Relaxed structures: R-3c NdAlO3(01-12) on I-4 Cu2ZnSnS4(100)

2 cells of NdAlO3(01-12) on 1 of Cu2ZnSnS4(100), with [2-1-10] along [010]; the film is strained by +2.1% and +1.5% in the plane and −1.5% along its normal. The learned potential PET-MAD placed the film on the substrate, for up to three pairs of terminations. DFT then relaxed up to 6 Å on each side of the interface, with the rest of the substrate held and the rest of the film rigid, and the same atoms of each slab alone.

The interface (20 Al, 18 Cu, 20 Nd, 60 O, 36 S, 9 Sn and 9 Zn atoms), relaxed in r2SCAN+rVV10:
172
Lattice="5.3958 0 0 0 10.7689 0 0 0 57.6" pbc="T T F"
S 1.843 4.797 6.821
S 3.369 6.274 6.925
Sn 2.123 8.341 8.035
Zn 5.387 5.524 8.211
Cu 2.264 3.329 8.411
Cu 0.347 10.395 8.801
S 1.499 1.409 9.344
S 4.068 4.079 9.496
S 4.008 9.297 9.509
S 1.252 6.74 9.719
Cu 2.706 5.37 10.814
Zn 2.773 10.751 10.807
Sn 0.036 2.68 10.899
Cu 5.345 8.118 10.962
S 4.066 6.667 12.166
S 1.294 9.521 12.176
S 4.011 1.289 12.292
S 1.458 4.083 12.275
Cu 0 0 13.572
Cu 2.698 2.692 13.572
Zn 0 5.385 13.572
Sn 2.698 8.077 13.572
S 1.393 1.3 14.842
S 3.968 4.085 14.877
S 1.305 6.684 14.999
S 4.125 9.469 14.964
Zn 2.698 0 16.269
Sn 0 2.692 16.269
Cu 2.698 5.385 16.269
Cu 0 8.077 16.269
S 4.091 6.684 17.54
S 1.27 9.469 17.575
S 4.003 1.3 17.697
S 1.428 4.085 17.662
Cu 0 0 18.967
Cu 2.698 2.692 18.967
Zn 0 5.385 18.967
Sn 2.698 8.077 18.967
S 1.393 1.3 20.238
S 3.968 4.085 20.272
S 1.305 6.684 20.395
S 4.125 9.469 20.36
Zn 2.698 0 21.665
Sn 0 2.692 21.665
Cu 2.698 5.385 21.665
Cu 0 8.077 21.665
S 4.091 6.684 22.936
S 1.27 9.469 22.97
S 4.003 1.3 23.093
S 1.428 4.085 23.058
Cu 0 0 24.363
Cu 2.698 2.692 24.363
Zn 0 5.385 24.363
Sn 2.698 8.077 24.363
S 1.404 1.296 25.622
S 4.021 4.014 25.678
S 1.277 6.715 25.782
S 4.101 9.49 25.768
Cu 2.695 5.363 26.935
Sn 0.046 2.629 27.122
Cu 0.045 8.151 27.117
Zn 2.561 10.675 27.09
S 4.032 6.693 28.188
S 1.481 4.155 28.431
S 1.215 9.519 28.5
S 3.908 1.268 28.567
Cu 3.106 3.168 29.512
Zn 0.069 5.677 29.593
Sn 3.123 8.393 29.754
Cu 4.379 0.09 30.324
S 4.62 3.831 30.925
S 1.239 7.109 31.053
O 4.665 10.232 32.038
O 4.167 4.915 32.114
Nd 1.508 9.962 32.293
Nd 1.703 4.67 32.392
O 2.901 8.676 33.689
O 2.791 0.556 33.81
O 2.94 3.26 33.773
Al 4.263 10.08 33.827
O 0.375 3.373 33.971
Al 4.316 4.64 33.981
O 2.877 5.942 34.021
O 0.339 8.748 34.038
Al 1.641 1.97 34.125
O 0.326 5.991 34.149
Al 1.645 7.361 34.075
O 0.287 0.669 34.191
Nd 4.327 7.406 35.691
O 4.052 9.959 35.743
Nd 4.335 1.961 35.756
O 4.124 4.501 35.802
O 1.869 7.528 35.848
Nd 1.618 10.03 35.81
O 1.877 2.115 35.87
Nd 1.658 4.652 35.871
O 0.315 0.589 37.384
O 0.324 5.98 37.383
O 0.204 8.67 37.55
O 0.22 3.272 37.585
Al 4.311 10.065 37.642
Al 1.623 1.98 37.682
Al 4.33 4.682 37.656
Al 1.621 7.377 37.666
O 3.029 0.701 37.751
O 3.029 6.085 37.751
O 2.931 3.366 37.905
O 2.931 8.751 37.905
O 1.386 1.857 39.497
Nd 4.317 1.99 39.492
Nd 1.613 4.707 39.503
O 4.544 4.842 39.497
O 1.386 7.242 39.497
Nd 4.317 7.375 39.492
Nd 1.613 10.091 39.503
O 4.544 10.226 39.497
O 2.999 3.333 41.088
O 2.999 8.717 41.088
O 2.901 0.613 41.245
O 2.901 5.997 41.245
Al 1.616 2.024 41.341
Al 4.314 4.716 41.341
Al 1.616 7.408 41.341
Al 4.314 10.1 41.341
O 0.331 3.434 41.439
O 0.331 8.819 41.439
O 0.233 0.715 41.594
O 0.233 6.1 41.594
Nd 4.311 2.056 43.191
O 1.846 2.191 43.185
O 4.084 4.591 43.185
Nd 1.619 4.723 43.18
Nd 4.311 7.44 43.191
O 1.846 7.575 43.185
O 4.084 9.975 43.185
Nd 1.619 10.108 43.18
O 0.301 0.682 44.776
O 0.301 6.066 44.776
O 0.203 3.346 44.933
O 0.203 8.731 44.933
Al 1.616 2.065 45.029
Al 4.314 4.757 45.029
Al 1.616 7.449 45.029
Al 4.314 10.142 45.029
O 3.01 0.748 45.132
O 3.01 6.133 45.132
O 2.929 3.439 45.273
O 2.929 8.824 45.273
O 1.377 1.972 46.841
O 1.377 7.357 46.841
Nd 1.612 4.76 46.883
Nd 1.612 10.145 46.883
Nd 4.279 2.079 47.01
O 4.524 4.835 46.97
Nd 4.279 7.463 47.01
O 4.524 10.219 46.97
Al 1.572 2.053 48.602
O 2.891 3.395 48.637
Al 1.572 7.438 48.602
O 2.891 8.78 48.637
O 2.9 0.72 48.698
O 2.9 6.104 48.698
O 0.383 3.438 48.9
Al 4.428 4.784 48.927
O 0.383 8.823 48.9
Al 4.428 10.168 48.927
O 0.385 0.719 49.015
O 0.385 6.104 49.015
Nd 1.886 4.735 50.436
Nd 1.886 10.12 50.436
O 3.985 4.71 50.7
O 3.985 10.094 50.7

The strained slab of R-3c NdAlO3(01-12) alone (20 Al, 20 Nd and 60 O atoms), relaxed in r2SCAN+rVV10:
100
Lattice="5.3958 0 0 0 10.7689 0 0 0 32" pbc="T T F"
O 4.672 4.714 6.708
O 4.672 10.098 6.708
Nd 1.427 4.69 7.058
Nd 1.427 10.075 7.058
O 2.848 3.298 8.332
O 2.848 8.683 8.332
O 2.853 0.588 8.504
Al 4.23 4.623 8.453
O 2.853 5.973 8.504
Al 4.23 10.008 8.453
O 0.345 3.315 8.743
O 0.345 8.699 8.743
O 0.356 0.639 8.814
Al 1.672 1.98 8.798
O 0.356 6.023 8.814
Al 1.672 7.364 8.798
Nd 4.363 1.955 10.37
O 4.069 4.556 10.391
Nd 4.363 7.339 10.37
O 4.069 9.94 10.391
O 1.936 2.105 10.533
Nd 1.647 4.636 10.495
O 1.936 7.49 10.533
Nd 1.647 10.021 10.495
O 0.331 0.589 12.031
O 0.331 5.974 12.031
O 0.233 3.276 12.2
O 0.233 8.661 12.2
Al 1.649 1.975 12.333
Al 4.328 4.671 12.289
Al 1.649 7.359 12.333
Al 4.328 10.055 12.289
O 3.048 0.689 12.409
O 3.048 6.073 12.409
O 2.95 3.355 12.564
O 2.95 8.739 12.564
O 1.405 1.846 14.156
Nd 4.336 1.978 14.15
Nd 1.632 4.695 14.162
O 4.563 4.83 14.156
O 1.405 7.23 14.156
Nd 4.336 7.363 14.15
Nd 1.632 10.079 14.162
O 4.563 10.215 14.156
O 3.018 3.321 15.747
O 3.018 8.706 15.747
O 2.92 0.601 15.903
O 2.92 5.986 15.903
Al 1.635 2.012 16
Al 4.333 4.704 16
Al 1.635 7.397 16
Al 4.333 10.088 16
O 0.35 3.422 16.098
O 0.35 8.807 16.098
O 0.252 0.704 16.252
O 0.252 6.088 16.252
O 1.865 2.179 17.844
O 4.103 4.579 17.844
Nd 1.638 4.712 17.838
O 1.865 7.564 17.844
O 4.103 9.963 17.844
Nd 1.638 10.096 17.838
Nd 4.33 2.044 17.85
Nd 4.33 7.428 17.85
O 0.32 0.67 19.435
O 0.32 6.055 19.435
O 0.222 3.335 19.591
O 0.222 8.719 19.591
Al 1.635 2.053 19.688
Al 4.333 4.746 19.688
Al 1.635 7.437 19.688
Al 4.333 10.13 19.688
O 3.029 0.737 19.791
O 3.029 6.121 19.791
O 2.948 3.428 19.932
O 2.948 8.812 19.932
O 1.396 1.961 21.5
Nd 1.631 4.749 21.542
O 1.396 7.345 21.5
Nd 1.631 10.133 21.542
O 4.543 4.823 21.629
O 4.543 10.207 21.629
Nd 4.298 2.067 21.668
Nd 4.298 7.451 21.668
Al 1.591 2.041 23.261
O 2.91 3.383 23.295
Al 1.591 7.426 23.261
O 2.91 8.768 23.295
O 2.919 0.708 23.357
O 2.919 6.093 23.357
O 0.402 3.427 23.558
Al 4.446 4.772 23.586
O 0.402 8.811 23.558
Al 4.446 10.156 23.586
O 0.404 0.707 23.674
O 0.404 6.092 23.674
Nd 1.905 4.723 25.094
Nd 1.905 10.108 25.094
O 4.004 4.698 25.359
O 4.004 10.083 25.359

The interface (20 Al, 18 Cu, 20 Nd, 60 O, 36 S, 9 Sn and 9 Zn atoms), relaxed in r2SCAN+rVV10:
172
Lattice="5.3958 0 0 0 10.7689 0 0 0 60.48" pbc="T T F"
S 3.938 6.584 7.742
S 1.429 9.623 7.677
Sn 2.661 8.156 8.991
Zn 5.148 5.97 9.442
Cu 0.255 10.191 9.384
Cu 2.686 2.675 10.209
S 1.24 1.166 10.535
S 4.138 4.163 10.587
S 1.423 6.748 10.685
S 4.058 9.38 10.666
Cu 0.019 8.05 11.946
Cu 2.729 5.372 11.962
Zn 2.709 10.719 11.96
Sn 0.029 2.676 12.051
S 4.102 6.687 13.262
S 1.262 9.462 13.3
S 3.975 1.28 13.425
S 1.463 4.11 13.396
Cu 0 0 14.688
Cu 2.698 2.692 14.688
Zn 0 5.385 14.688
Sn 2.698 8.077 14.688
S 1.393 1.3 15.959
S 3.968 4.085 15.993
S 1.305 6.684 16.116
S 4.125 9.469 16.081
Zn 2.698 0 17.386
Sn 0 2.692 17.386
Cu 2.698 5.385 17.386
Cu 0 8.077 17.386
S 4.091 6.684 18.657
S 1.27 9.469 18.691
S 4.003 1.3 18.814
S 1.428 4.085 18.779
Cu 0 0 20.084
Cu 2.698 2.692 20.084
Zn 0 5.385 20.084
Sn 2.698 8.077 20.084
S 1.393 1.3 21.354
S 3.968 4.085 21.389
S 1.305 6.684 21.511
S 4.125 9.469 21.477
Zn 2.698 0 22.782
Sn 0 2.692 22.782
Cu 2.698 5.385 22.782
Cu 0 8.077 22.782
S 4.091 6.684 24.052
S 1.27 9.469 24.087
S 4.003 1.3 24.209
S 1.428 4.085 24.175
Cu 0 0 25.48
Cu 2.698 2.692 25.48
Zn 0 5.385 25.48
Sn 2.698 8.077 25.48
S 1.387 1.335 26.742
S 3.942 4.094 26.79
S 1.339 6.63 26.908
S 4.132 9.446 26.871
Zn 2.647 10.742 28.148
Sn 5.379 2.721 28.187
Cu 5.348 7.941 28.153
Cu 2.635 5.268 28.271
S 1.265 9.373 29.355
S 4.063 6.597 29.496
S 4.112 1.181 29.632
S 1.222 4.207 29.757
Cu 2.717 2.736 29.989
Cu 5.214 10.237 30.768
Sn 3.091 8.477 30.873
Zn 0.265 6.112 30.994
S 1.642 7.093 32.42
S 4.444 9.845 32.767
O 5.182 4.75 34.031
O 5.225 10.472 34.155
Nd 1.953 4.831 34.318
Nd 2.106 10.112 34.398
O 3.342 3.397 35.688
O 3.458 8.79 35.698
Al 4.752 4.676 35.78
O 3.36 0.66 35.872
O 3.406 6.064 35.874
O 0.899 8.815 36.049
Al 4.828 10.15 35.96
O 0.834 3.391 36.123
O 0.9 6.117 36.144
Al 2.223 7.453 36.124
O 0.858 0.712 36.219
Al 2.167 2.078 36.155
Nd 4.896 7.384 37.7
Nd 4.883 2.096 37.765
Nd 2.168 4.73 37.808
O 4.593 4.654 37.751
O 4.606 10.018 37.788
O 2.46 2.193 37.89
O 2.456 7.595 37.871
Nd 2.178 10.116 37.884
O 0.86 0.682 39.403
O 0.859 6.065 39.379
O 0.754 3.366 39.563
O 0.767 8.752 39.568
Al 2.174 2.071 39.694
Al 4.853 4.768 39.651
Al 2.176 7.449 39.686
Al 4.86 10.141 39.663
O 3.575 0.781 39.77
O 3.575 6.165 39.77
O 3.476 3.446 39.924
O 3.476 8.831 39.924
O 1.932 1.937 41.516
Nd 4.863 2.07 41.511
Nd 2.158 4.787 41.522
O 5.09 4.922 41.516
O 1.932 7.322 41.516
Nd 4.863 7.455 41.511
Nd 2.158 10.171 41.522
O 5.09 10.306 41.516
O 3.544 3.413 43.107
O 3.544 8.797 43.107
O 3.447 0.693 43.264
O 3.447 6.078 43.264
Al 2.162 2.104 43.36
Al 4.859 4.796 43.36
Al 2.162 7.489 43.36
Al 4.859 10.18 43.36
O 0.877 3.514 43.458
O 0.877 8.899 43.458
O 0.778 0.795 43.612
O 0.778 6.18 43.612
Nd 4.856 2.136 45.21
O 2.392 2.271 45.204
O 4.629 4.671 45.204
Nd 2.165 4.804 45.199
Nd 4.856 7.52 45.21
O 2.392 7.655 45.204
O 4.629 10.055 45.204
Nd 2.165 10.188 45.199
O 0.846 0.762 46.795
O 0.846 6.146 46.795
Al 2.162 2.145 47.048
O 0.749 3.427 46.952
Al 4.859 4.837 47.048
Al 2.162 7.529 47.048
O 0.749 8.811 46.952
Al 4.859 10.222 47.048
O 3.556 0.828 47.151
O 3.556 6.213 47.151
O 3.475 3.519 47.292
O 3.475 8.904 47.292
O 1.922 2.053 48.86
Nd 2.157 4.84 48.902
O 1.922 7.437 48.86
Nd 2.157 10.225 48.902
Nd 4.824 2.159 49.029
O 5.07 4.915 48.989
Nd 4.824 7.543 49.029
O 5.07 10.299 48.989
Al 2.117 2.133 50.621
Al 2.117 7.518 50.621
O 3.445 0.8 50.717
O 3.437 3.475 50.656
O 3.445 6.184 50.717
O 3.437 8.86 50.656
O 0.928 3.519 50.919
Al 4.973 4.864 50.946
O 0.928 8.903 50.919
Al 4.973 10.248 50.946
O 0.931 0.799 51.034
O 0.931 6.184 51.034
Nd 2.431 4.815 52.455
Nd 2.431 10.2 52.455
O 4.53 4.79 52.719
O 4.53 10.175 52.719
